Relaxed crystal structures

Cu4SnTe4 (I4/mmm), relaxed in r2SCAN+rVV10:
{"group": "I4/mmm", "cell": {"a": 3.987, "c": 24.085}, "sites": [["Cu", "4d", 0, 0.5, 0.25], ["Cu", "4e", 0, 0, 0.3215], ["Sn", "2a", 0, 0, 0], ["Te", "4e", 0, 0, 0.1745], ["Te", "4e", 0, 0, 0.4289]]}

Cu4SnTe4 (R3m), relaxed in r2SCAN+rVV10:
{"group": "R3m", "cell": {"a": 8.608, "c": 10.642}, "sites": [["Sn", "3a", 0, 0, 0], ["Te", "3a", 0, 0, 0.2616], ["Te", "9b", 0.8291, 0.1709, 0.8838], ["Cu", "9b", 0.1681, 0.8319, 0.3058], ["Cu", "3a", 0, 0, 0.6473]]}

Cu4SnTe4 (P-3m1), relaxed in r2SCAN+rVV10:
{"group": "P-3m1", "cell": {"a": 4.145, "c": 14.517}, "sites": [["Sn", "1a", 0, 0, 0], ["Te", "2d", "1/3", "2/3", 0.1385], ["Cu", "2d", "2/3", "1/3", 0.2031], ["Te", "2d", "2/3", "1/3", 0.3764], ["Cu", "2d", "1/3", "2/3", 0.4459]]}

Cu4SnTe4 (P-4), relaxed in r2SCAN+rVV10:
{"group": "P-4", "cell": {"a": 5.965, "c": 51.535}, "sites": [["Cu", "1a", 0, 0, 0], ["Cu", "1c", 0.5, 0.5, 0], ["Sn", "2g", 0, 0.5, 0.0588], ["Cu", "2g", 0, 0.5, 0.9411], ["Cu", "2e", 0, 0, 0.1177], ["Cu", "2f", 0.5, 0.5, 0.1176], ["Cu", "2g", 0, 0.5, 0.1771], ["Sn", "2g", 0, 0.5, 0.8247], ["Sn", "2e", 0, 0, 0.2423], ["Cu", "2f", 0.5, 0.5, 0.2402], ["Cu", "2g", 0, 0.5, 0.2999], ["Cu", "2g", 0, 0.5, 0.7004], ["Cu", "2e", 0, 0, 0.3596], ["Sn", "2f", 0.5, 0.5, 0.3576], ["Cu", "2g", 0, 0.5, 0.4184], ["Cu", "2g", 0, 0.5, 0.5837], ["Te", "4h", 0.2687, 0.2314, 0.0273], ["Te", "4h", 0.2681, 0.7681, 0.0904], ["Te", "4h", 0.2291, 0.2717, 0.1451], ["Te", "4h", 0.2496, 0.7159, 0.2087], ["Te", "4h", 0.2713, 0.2726, 0.2723], ["Te", "4h", 0.2292, 0.772, 0.3271], ["Te", "4h", 0.235, 0.2409, 0.3902], ["Te", "4h", 0.2123, 0.7899, 0.4444], ["Cu", "2g", 0, 0.5, 0.4806], ["Cu", "4h", 0.4013, 0.7049, 0.4862], ["Cu", "4h", 0.204, 0.0889, 0.4832]]}

Cu3SnTe4 (I-42m), no spin, relaxed in r2SCAN+rVV10:
{"group": "I-42m", "cell": {"a": 5.993, "c": 12.088}, "sites": [["Sn", "2a", 0, 0, 0], ["Cu", "2b", 0, 0, 0.5], ["Cu", "4d", 0, 0.5, 0.25], ["Te", "8i", 0.2685, 0.2685, 0.134]]}

Cu4SnTe4 (C2/m), relaxed in r2SCAN+rVV10:
{"group": "C2/m", "cell": {"a": 14.899, "b": 8.44, "c": 28.744, "beta": 94.07}, "sites": [["Cu", "4i", 0.0261, 0, 0.2205], ["Cu", "4i", 0.2099, 0, 0.4642], ["Cu", "4i", 0.2692, 0, 0.549], ["Cu", "4i", 0.3265, 0, 0.9016], ["Cu", "4i", 0.3751, 0, 0.3316], ["Cu", "4i", 0.4194, 0, 0.5142], ["Cu", "8j", 0.0265, 0.2844, 0.543], ["Cu", "8j", 0.0714, 0.2427, 0.9017], ["Cu", "8j", 0.1278, 0.2533, 0.3387], ["Cu", "8j", 0.1857, 0.2583, 0.5239], ["Cu", "8j", 0.2223, 0.2475, 0.7816], ["Sn", "4e", 0.25, 0.25, 0], ["Sn", "4i", 0.121, 0, 0.6596], ["Sn", "4i", 0.1702, 0, 0.103], ["Sn", "4i", 0.4719, 0, 0.7808], ["Te", "4i", 0.0518, 0, 0.3099], ["Te", "4i", 0.0995, 0, 0.5586], ["Te", "4i", 0.1655, 0, 0.9301], ["Te", "4i", 0.1894, 0, 0.1991], ["Te", "4i", 0.3007, 0, 0.8137], ["Te", "4i", 0.3447, 0, 0.0682], ["Te", "4i", 0.3645, 0, 0.4221], ["Te", "4i", 0.4611, 0, 0.6827], ["Te", "8j", 0.0668, 0.232, 0.8132], ["Te", "8j", 0.0832, 0.2644, 0.0631], ["Te", "8j", 0.1324, 0.2522, 0.4307], ["Te", "8j", 0.2181, 0.262, 0.6923]]}

Cu4SnTe4 (I-4), no spin, relaxed in r2SCAN+rVV10:
{"group": "I-4", "cell": {"a": 8.702, "c": 5.466}, "sites": [["Sn", "2a", 0, 0, 0], ["Te", "8g", 0.234, 0.1196, 0.2872], ["Cu", "8g", 0.4278, 0.1267, 0.9063]]}

Cu4SnTe4 (P2/m), relaxed in r2SCAN+rVV10:
{"group": "P2/m", "cell": {"a": 7.4, "b": 8.445, "c": 28.299, "beta": 91}, "sites": [["Cu", "2m", 0.0017, 0, 0.2202], ["Cu", "2m", 0.0555, 0, 0.457], ["Cu", "2m", 0.2706, 0, 0.5266], ["Cu", "2m", 0.3296, 0, 0.8979], ["Cu", "2n", 0.0543, 0.5, 0.4575], ["Cu", "2n", 0.2834, 0.5, 0.5244], ["Cu", "2n", 0.3272, 0.5, 0.9007], ["Cu", "2n", 0.3473, 0.5, 0.3432], ["Cu", "4o", 0.1548, 0.2508, 0.6576], ["Cu", "4o", 0.1697, 0.2508, 0.1001], ["Cu", "4o", 0.2321, 0.2513, 0.4672], ["Cu", "4o", 0.4856, 0.2444, 0.7804], ["Sn", "1a", 0, 0, 0], ["Sn", "1b", 0, 0.5, 0], ["Sn", "2j", 0.5, 0.2496, 0], ["Sn", "2m", 0.3435, 0, 0.337], ["Sn", "2n", 0.009, 0.5, 0.2212], ["Te", "2m", 0.0194, 0, 0.6898], ["Te", "2m", 0.3232, 0, 0.8094], ["Te", "2m", 0.3385, 0, 0.0696], ["Te", "2m", 0.403, 0, 0.4385], ["Te", "2n", 0.0152, 0.5, 0.3205], ["Te", "2n", 0.3367, 0.5, 0.0695], ["Te", "2n", 0.35, 0.5, 0.812], ["Te", "2n", 0.3986, 0.5, 0.4341], ["Te", "4o", 0.1303, 0.2514, 0.5662], ["Te", "4o", 0.1634, 0.2487, 0.93], ["Te", "4o", 0.1877, 0.2305, 0.189], ["Te", "4o", 0.4742, 0.2705, 0.6906]]}

Cu4SnTe4 (P1), relaxed in r2SCAN+rVV10:
{"group": "P1", "cell": {"a": 7.411, "b": 7.424, "c": 28.496, "alpha": 89.61, "beta": 90.19, "gamma": 119.8}, "sites": [["Cu", "1a", 0.01, 0.02, 0.044], ["Cu", "1a", -0.0306, -0.0664, 0.9562], ["Cu", "1a", 0.3233, 0.7036, 0.0456], ["Cu", "1a", 0.6631, 0.0059, 0.0256], ["Cu", "1a", -0.0489, 0.6596, 0.0218], ["Cu", "1a", 0.3169, 0.3711, 0.0302], ["Cu", "1a", 0.2965, -0.0689, 0.9833], ["Cu", "1a", 0.6, 0.6664, 0.9857], ["Cu", "1a", -0.0167, 0.2674, 0.9831], ["Te", "1a", 0.3786, 0.0751, 0.0687], ["Te", "1a", 0.6728, 0.6888, 0.0739], ["Te", "1a", -0.0126, 0.3677, 0.0708], ["Sn", "1a", 0.2936, -0.0246, 0.1664], ["Cu", "1a", 0.6406, 0.6393, 0.166], ["Cu", "1a", -0.0163, 0.3205, 0.1621], ["Te", "1a", 0.6702, -0.0179, 0.19], ["Te", "1a", 0.9473, 0.6145, 0.1968], ["Te", "1a", 0.3075, 0.3371, 0.1964], ["Sn", "1a", 0.6513, -0.0307, 0.2903], ["Cu", "1a", -0.0078, 0.6555, 0.286], ["Cu", "1a", 0.307, 0.3114, 0.2859], ["Te", "1a", 0.011, -0.0202, 0.3208], ["Te", "1a", 0.291, 0.6202, 0.3202], ["Te", "1a", 0.6503, 0.3402, 0.3138], ["Sn", "1a", 0.6368, 0.3125, 0.4142], ["Cu", "1a", -0.0207, -0.0293, 0.4101], ["Cu", "1a", 0.3248, 0.6554, 0.4096], ["Te", "1a", 0.2887, 0.9514, 0.444], ["Te", "1a", 0.6494, 0.6715, 0.4449], ["Te", "1a", 0.01, 0.3129, 0.4378], ["Sn", "1a", -0.0148, 0.2959, 0.5381], ["Cu", "1a", 0.3272, -0.0153, 0.5333], ["Cu", "1a", 0.6435, 0.6389, 0.5341], ["Te", "1a", 0.6242, 0.947, 0.5677], ["Te", "1a", -0.0131, 0.6677, 0.5616], ["Te", "1a", 0.3456, 0.3081, 0.5689], ["Sn", "1a", -0.0271, 0.6386, 0.6619], ["Cu", "1a", 0.6557, -0.0192, 0.6571], ["Cu", "1a", 0.3164, 0.2989, 0.6583], ["Te", "1a", -0.0176, -0.0024, 0.6909], ["Te", "1a", 0.345, 0.6395, 0.6869], ["Te", "1a", 0.6251, 0.279, 0.6922], ["Sn", "1a", 0.3217, 0.6376, 0.7873], ["Cu", "1a", -0.0177, -0.0353, 0.7796], ["Cu", "1a", 0.6565, 0.3071, 0.7818], ["Te", "1a", 0.3193, -0.0008, 0.812], ["Te", "1a", 0.6816, 0.6363, 0.8151], ["Te", "1a", 0.9615, 0.2731, 0.8128], ["Cu", "1a", 0.2744, -0.0444, 0.8987], ["Cu", "1a", 0.6861, 0.6567, 0.9033], ["Cu", "1a", 0.0156, 0.2586, 0.899], ["Te", "1a", 0.6413, -0.0237, 0.9323], ["Te", "1a", -0.0069, 0.6032, 0.9332], ["Te", "1a", 0.348, 0.3084, 0.9395]]}

Cu4SnTe4 (P2/m), relaxed in r2SCAN+rVV10:
{"group": "P2/m", "cell": {"a": 7.363, "b": 4.2, "c": 57.334, "beta": 85.02}, "sites": [["Cu", "2m", 0.9443, 0, 0.0214], ["Cu", "2m", 0.2947, 0, 0.0107], ["Cu", "2n", 0.7672, 0.5, 0.0152], ["Te", "2m", 0.5937, 0, 0.034], ["Te", "2n", 0.1271, 0.5, 0.0324], ["Te", "2m", 0.2565, 0, 0.0896], ["Te", "2n", 0.7239, 0.5, 0.0907], ["Cu", "2m", 0.8994, 0, 0.1023], ["Cu", "2m", 0.5608, 0, 0.1122], ["Cu", "2n", 0.0783, 0.5, 0.105], ["Cu", "2m", 0.7783, 0, 0.1474], ["Cu", "2m", 0.1154, 0, 0.133], ["Cu", "2n", 0.5911, 0.5, 0.1365], ["Te", "2m", 0.4126, 0, 0.1552], ["Te", "2n", -0.0183, 0.5, 0.1575], ["Sn", "2m", 0.6616, 0, 0.1942], ["Cu", "2n", 0.1394, 0.5, 0.199], ["Te", "2m", 0.9997, 0, 0.2172], ["Te", "2n", 0.4544, 0.5, 0.2179], ["Sn", "2m", 1.0092, 0, 0.2656], ["Cu", "2n", 0.4806, 0.5, 0.2624], ["Te", "2m", 0.3456, 0, 0.283], ["Te", "2n", 0.7798, 0.5, 0.2832], ["Cu", "2m", 0.2674, 0, 0.3279], ["Cu", "2n", 0.7838, 0.5, 0.3286], ["Te", "2m", 0.5987, 0, 0.3387], ["Te", "2n", 0.1001, 0.5, 0.3424], ["Sn", "2m", 0.5962, 0, 0.3871], ["Cu", "2n", 0.0693, 0.5, 0.3864], ["Te", "2m", 0.9298, 0, 0.4057], ["Te", "2n", 0.3721, 0.5, 0.4062], ["Cu", "2m", 0.8675, 0, 0.4497], ["Cu", "2n", 0.3721, 0.5, 0.4505], ["Te", "2m", 0.1896, 0, 0.4654], ["Te", "2n", 0.6921, 0.5, 0.4655], ["Sn", "1g", 0.5, 0, 0.5], ["Sn", "1f", 0, 0.5, 0.5]]}

Cu4SnTe4 (P63mc), relaxed in r2SCAN+rVV10:
{"group": "P6_3mc", "cell": {"a": 8.586, "c": 7.155}, "sites": [["Sn", "2b", "1/3", "2/3", 0], ["Te", "2b", "1/3", "2/3", 0.3919], ["Cu", "6c", 0.8332, 0.1668, -0.0288], ["Te", "6c", 0.8402, 0.1598, 0.3321], ["Cu", "2a", 0, 0, 0.4859]]}

Cu4SnTe4 (P-1), relaxed in r2SCAN+rVV10:
{"group": "P-1", "cell": {"a": 8.455, "b": 7.401, "c": 28.254, "alpha": 89.29, "beta": 90.12, "gamma": 89.82}, "sites": [["Cu", "2i", 0.1199, 0.811, 0.0426], ["Cu", "2i", 0.8769, 0.3148, 0.0411], ["Cu", "2i", 0.6266, 0.4914, 0.0237], ["Cu", "2i", 0.1281, 0.4802, 0.0312], ["Cu", "2i", 0.8689, 0.98, 0.0297], ["Cu", "2i", 0.3739, 0.971, 0.0298], ["Te", "2i", 0.6135, 0.146, 0.0604], ["Te", "2i", 0.1339, 0.1479, 0.0673], ["Te", "2i", 0.8605, 0.6491, 0.0675], ["Te", "2i", 0.3832, 0.6364, 0.0646], ["Sn", "2i", 0.626, 0.0875, 0.1611], ["Cu", "2i", 0.125, 0.0947, 0.158], ["Cu", "2i", 0.8734, 0.5964, 0.1578], ["Cu", "2i", 0.3744, 0.5926, 0.1559], ["Te", "2i", 0.1251, 0.762, 0.1796], ["Te", "2i", 0.622, 0.7283, 0.1908], ["Te", "2i", 0.8931, 0.2751, 0.1895], ["Te", "2i", 0.3574, 0.2742, 0.1896], ["Sn", "2i", 0.1252, 0.7571, 0.2789], ["Cu", "2i", 0.6243, 0.7493, 0.2808], ["Cu", "2i", 0.8686, 0.2629, 0.2796], ["Cu", "2i", 0.3806, 0.263, 0.2798], ["Te", "2i", 0.6245, 0.4246, 0.3093], ["Te", "2i", 0.1243, 0.398, 0.3114], ["Te", "2i", 0.8554, 0.937, 0.3107], ["Te", "2i", 0.3936, 0.9374, 0.3111], ["Cu", "2i", 0.6252, 0.4182, 0.398], ["Cu", "2i", 0.1248, 0.4216, 0.4002], ["Cu", "2i", 0.8758, 0.918, 0.3997], ["Cu", "2i", 0.3741, 0.9191, 0.4001], ["Te", "2i", 0.6252, 0.087, 0.4307], ["Te", "2i", 0.1241, 0.086, 0.4307], ["Te", "2i", 0.8734, 0.5851, 0.4297], ["Te", "2i", 0.3761, 0.5854, 0.4297], ["Sn", "2i", 0.625, 0.7489, 0.5], ["Sn", "2i", 0.1253, 0.7498, 0.4993]]}

Cu4SnTe4 (P-1), relaxed in r2SCAN+rVV10:
{"group": "P-1", "cell": {"a": 8.441, "b": 7.385, "c": 28.703, "alpha": 84.32, "beta": 90.11, "gamma": 89.81}, "sites": [["Cu", "2i", 0.12, 0.7967, 0.0421], ["Cu", "2i", 0.8771, 0.3009, 0.0406], ["Cu", "2i", 0.6264, 0.4828, 0.0236], ["Cu", "2i", 0.1285, 0.4694, 0.0308], ["Cu", "2i", 0.8688, 0.9699, 0.0294], ["Cu", "2i", 0.3743, 0.9608, 0.0294], ["Te", "2i", 0.6136, 0.1258, 0.0598], ["Te", "2i", 0.1344, 0.1254, 0.0667], ["Te", "2i", 0.8603, 0.6268, 0.0667], ["Te", "2i", 0.3834, 0.6146, 0.064], ["Sn", "2i", 0.6265, 0.0331, 0.1594], ["Cu", "2i", 0.1254, 0.0413, 0.1563], ["Cu", "2i", 0.8738, 0.5433, 0.1559], ["Cu", "2i", 0.3747, 0.54, 0.1541], ["Te", "2i", 0.1254, 0.7014, 0.1778], ["Te", "2i", 0.6224, 0.6637, 0.1888], ["Te", "2i", 0.8938, 0.2116, 0.1876], ["Te", "2i", 0.3576, 0.2106, 0.1877], ["Sn", "2i", 0.1253, 0.6633, 0.276], ["Cu", "2i", 0.6248, 0.6551, 0.2777], ["Cu", "2i", 0.869, 0.1702, 0.2765], ["Cu", "2i", 0.3806, 0.1699, 0.2767], ["Te", "2i", 0.6248, 0.3207, 0.3063], ["Te", "2i", 0.1246, 0.2932, 0.3087], ["Te", "2i", 0.8554, 0.8338, 0.3074], ["Te", "2i", 0.394, 0.8337, 0.3077], ["Cu", "2i", 0.6243, 0.2894, 0.3943], ["Cu", "2i", 0.1246, 0.2901, 0.3967], ["Cu", "2i", 0.8754, 0.7884, 0.3954], ["Cu", "2i", 0.3738, 0.7882, 0.3956], ["Te", "2i", 0.6243, 0.9464, 0.4264], ["Te", "2i", 0.1245, 0.9444, 0.4268], ["Te", "2i", 0.8729, 0.4457, 0.4255], ["Te", "2i", 0.3756, 0.4458, 0.4258], ["Sn", "2i", 0.625, 0.2509, 0.5001], ["Sn", "2i", 0.1249, 0.2515, 0.5007]]}

Cu4SnTe4 (P-1), relaxed in r2SCAN+rVV10:
{"group": "P-1", "cell": {"a": 7.336, "b": 7.36, "c": 29.123, "alpha": 91.12, "beta": 87.62, "gamma": 119.76}, "sites": [["Cu", "2i", 0.0395, -0.0195, 0.041], ["Cu", "2i", 0.4138, 0.6744, 0.0434], ["Cu", "2i", 0.705, 0.3602, 0.0388], ["Cu", "2i", 0.7391, 0.029, 0.0277], ["Cu", "2i", 0.0671, 0.6555, 0.0274], ["Cu", "2i", 0.2917, 0.3297, 0.0051], ["Te", "2i", 0.389, 0.0105, 0.0666], ["Te", "2i", 0.7233, 0.6744, 0.0844], ["Te", "2i", 0.0537, 0.3408, 0.0746], ["Sn", "2i", 0.4235, 0.0121, 0.1667], ["Cu", "2i", 0.7328, 0.6716, 0.1749], ["Cu", "2i", 0.0748, 0.3585, 0.1651], ["Te", "2i", 1.0493, 0.0186, 0.1927], ["Te", "2i", 0.3934, 0.6511, 0.202], ["Te", "2i", 0.7611, 0.3673, 0.2023], ["Sn", "2i", 0.0333, -0.0025, 0.2916], ["Cu", "2i", 0.3709, 0.6767, 0.2892], ["Cu", "2i", 0.7135, 0.3341, 0.2894], ["Te", "2i", 0.6733, 0.0018, 0.3228], ["Te", "2i", 0.033, 0.6433, 0.3229], ["Te", "2i", 0.3964, 0.3648, 0.3178], ["Sn", "2i", 0.3527, 0.3387, 0.4177], ["Cu", "2i", 0.6888, 0.0023, 0.4097], ["Cu", "2i", 0.0171, 0.6738, 0.4098], ["Te", "2i", 0.3479, 0.9749, 0.4423], ["Te", "2i", 0.7073, 0.6989, 0.4457], ["Te", "2i", 0.9839, 0.339, 0.4421]]}

Cu4SnTe4 (C2/m), relaxed in r2SCAN+rVV10:
{"group": "C2/m", "cell": {"a": 58.149, "b": 4.088, "c": 7.121, "beta": 91.68}, "sites": [["Cu", "4i", 0.1152, 0, 0.3671], ["Cu", "4i", 0.1428, 0, 0.739], ["Cu", "4i", 0.2348, 0, 0.74], ["Cu", "4i", 0.2396, 0, 0.3917], ["Cu", "4i", 0.2621, 0, 0.0601], ["Cu", "4i", 0.3614, 0, 0.4544], ["Cu", "4i", 0.3604, 0, 0.8015], ["Cu", "4i", 0.383, 0, 0.1354], ["Sn", "4i", 0.056, 0, 0.0123], ["Sn", "4i", 0.4433, 0, 0.4815], ["Te", "4i", 0.028, 0, 0.3426], ["Te", "4i", 0.0965, 0, 0.6978], ["Te", "4i", 0.1599, 0, 0.3801], ["Te", "4i", 0.2161, 0, 0.0786], ["Te", "4i", 0.284, 0, 0.4378], ["Te", "4i", 0.3382, 0, 0.1045], ["Te", "4i", 0.4048, 0, 0.812], ["Te", "4i", 0.4732, 0, 0.1599]]}

Cu3Te2 (P21/m), no spin, relaxed in r2SCAN+rVV10:
{"group": "P2_1/m", "cell": {"a": 7.04, "b": 4.039, "c": 7.23, "beta": 89.29}, "sites": [["Cu", "2e", 0.7445, 0.25, 0.878], ["Cu", "2e", 0.3924, 0.25, 0.9157], ["Cu", "2e", 0.0537, 0.25, 0.0965], ["Te", "2e", 0.0885, 0.25, 0.7221], ["Te", "2e", 0.4291, 0.25, 0.2747]]}

Cu4SnTe4 (C2/m), relaxed in r2SCAN:
{"group": "C2/m", "cell": {"a": 60.055, "b": 4.112, "c": 7.164, "beta": 91.61}, "sites": [["Cu", "4i", 0.1145, 0, 0.366], ["Cu", "4i", 0.1416, 0, 0.7406], ["Cu", "4i", 0.2348, 0, 0.7403], ["Cu", "4i", 0.2398, 0, 0.392], ["Cu", "4i", 0.2618, 0, 0.0605], ["Cu", "4i", 0.3616, 0, 0.452], ["Cu", "4i", 0.3617, 0, 0.7995], ["Cu", "4i", 0.3838, 0, 0.1362], ["Sn", "4i", 0.0564, 0, 0.0123], ["Sn", "4i", 0.4431, 0, 0.4817], ["Te", "4i", 0.0293, 0, 0.3422], ["Te", "4i", 0.0967, 0, 0.6972], ["Te", "4i", 0.158, 0, 0.3809], ["Te", "4i", 0.2172, 0, 0.0788], ["Te", "4i", 0.2829, 0, 0.4367], ["Te", "4i", 0.3402, 0, 0.1028], ["Te", "4i", 0.4048, 0, 0.8124], ["Te", "4i", 0.4718, 0, 0.159]]}
